Relaxed structures from a DFT study of gaseous MoCl4(OMe); name: tetrachloro(methoxo)molybdenum

They can include metastable forms and fragments. An ion may have rearranged or come apart. Learned potentials proposed many of the starting structures.

The neutral form of MoCl4(OMe) (1 C, 4 Cl, 3 H, 1 Mo and 1 O atoms, doublet), relaxed in ωB97X-D3(BJ):
10
pbc="F F F"
Mo -0.25 0.411 1.157
Cl -0.748 -1.847 1.095
Cl -2.381 0.796 1.738
Cl 1.341 -0.073 2.663
Cl 0.19 2.636 1.501
C 0.385 -0.434 -1.699
O 0.144 0.391 -0.561
H -0.158 -0.003 -2.54
H 1.457 -0.441 -1.892
H 0.021 -1.436 -1.463

The cation of MoCl4(OMe) (1 C, 4 Cl, 3 H, 1 Mo and 1 O atoms, charge +1, singlet), relaxed in ωB97X-D3(BJ):
10
pbc="F F F"
Mo -0.374 0.285 1.221
Cl 0.907 -1.543 1.252
Cl -2.536 0.207 0.951
Cl -0.583 -0.072 3.409
Cl 0.47 2.264 1.528
C 0.454 -0.259 -1.748
O -0.048 0.256 -0.52
H -0.403 -0.526 -2.368
H 1.052 0.525 -2.213
H 1.061 -1.136 -1.511

The anion of MoCl4(OMe) (1 C, 4 Cl, 3 H, 1 Mo and 1 O atoms, charge -1, triplet), relaxed in ωB97X-D3(BJ):
10
pbc="F F F"
Mo -0.196 0.398 1.184
Cl -0.363 -1.992 0.916
Cl -2.398 0.433 1.828
Cl 1.576 0.075 2.603
Cl -0.042 2.759 1.483
C 0.289 -0.382 -1.645
O 0.173 0.584 -0.618
H 0.527 0.155 -2.569
H 1.081 -1.098 -1.417
H -0.647 -0.933 -1.766
